Relaxed structures: In0.5625Ga0.4375As/In0.1875Al0.8125As0.6875Sb0.3125 on InP(001)

Each layer is strained to the substrate's lattice, and an alloy is one quasirandom cell.

A superlattice of the two layers (Al20As42Ga11In17Sb6), relaxed in r2SCAN:
96
Lattice="8.3226 0 0 0 8.3226 0 0 0 35.4079" pbc="T T T"
In 4.183 0.004 0.707
In 0.009 4.173 0.727
Ga 4.157 4.169 0.744
In 8.304 8.314 0.727
As 2.174 4.233 2.189
As 6.157 4.157 2.216
As 2.088 8.239 2.286
As 6.237 0.016 2.356
Ga 6.224 6.197 3.65
In 2.096 2.115 3.728
Ga 6.226 2.139 3.683
Ga 2.101 6.195 3.661
As 8.318 6.147 5.02
As 4.168 6.158 5.05
As 4.282 2.174 5.181
As 8.204 2.181 5.153
Ga 4.2 4.207 6.566
Ga 8.284 4.207 6.555
In 4.203 8.287 6.593
In 8.277 8.285 6.588
As 2.08 4.173 7.887
As 6.243 4.272 8.009
As 2.086 0.011 8.101
As 6.231 8.22 8.222
In 6.228 2.143 9.593
In 2.101 2.156 9.589
In 2.099 6.188 9.582
Ga 6.23 6.186 9.584
As 8.215 6.217 11.019
As 0.002 2.093 11.145
As 4.275 6.139 11.093
As 4.167 2.191 11.218
Ga 4.213 4.207 12.629
In 4.2 8.286 12.644
In 8.276 8.274 12.65
In 8.271 4.199 12.672
As 2.195 4.284 14.032
As 6.123 4.168 14.205
As 2.078 8.202 14.18
As 6.235 0 14.312
In 2.112 2.137 15.536
Ga 6.194 2.116 15.638
Ga 2.123 6.182 15.584
Ga 6.199 6.211 15.638
As 0.019 6.097 16.94
As 8.251 2.217 16.998
As 4.214 2.095 17.119
As 4.137 6.222 17.062
In 0.066 8.305 18.371
Al 4.082 8.312 18.419
Al 4.162 4.167 18.486
Al 8.315 4.168 18.497
As 2.167 0.006 19.947
As 2.096 4.153 19.879
As 6.222 4.165 19.896
Sb 6.166 0 19.998
Al 2.12 2.093 21.31
Al 2.114 6.228 21.283
Al 6.21 2.212 21.424
Al 6.22 6.113 21.396
As 0.03 6.147 22.64
As 0.038 2.173 22.676
As 4.127 2.084 22.823
As 4.141 6.231 22.751
Al 0.095 4.177 24.103
Al 4.063 4.196 24.145
Al 4.163 8.274 24.211
In 8.309 8.306 24.168
As 2.066 4.284 25.548
Sb 6.249 4.173 25.64
As 2.159 8.204 25.651
As 6.157 8.278 25.725
In 2.117 2.122 27.025
Al 6.202 1.982 27.127
Al 2.015 6.201 27.107
Al 6.315 6.304 27.231
As 0.042 6.151 28.625
Sb 8.271 2.156 28.708
Sb 4.121 6.223 28.727
Sb 4.206 2.094 28.823
Al 0.003 4.274 30.272
In 0.109 8.213 30.264
Al 4.028 8.296 30.337
Al 4.172 4.191 30.406
As 2.058 4.19 31.737
As 6.279 4.203 31.743
As 2.164 8.309 31.908
Sb 6.157 8.308 31.851
Al 2.093 2.135 33.186
Al 6.245 2.224 33.245
Al 2.115 6.2 33.22
Al 6.226 6.12 33.283
As 0.021 2.097 34.546
As 0.015 6.232 34.537
As 4.154 2.217 34.622
As 4.164 6.116 34.647
